Relaxed crystal structures

CN (Pnnm), relaxed in r2SCAN:
{"group": "Pnnm", "cell": {"a": 3.933, "b": 5.298, "c": 2.362}, "sites": [["C", "4g", 0.0489, 0.146, 0], ["N", "4g", 0.2579, 0.692, 0]]}
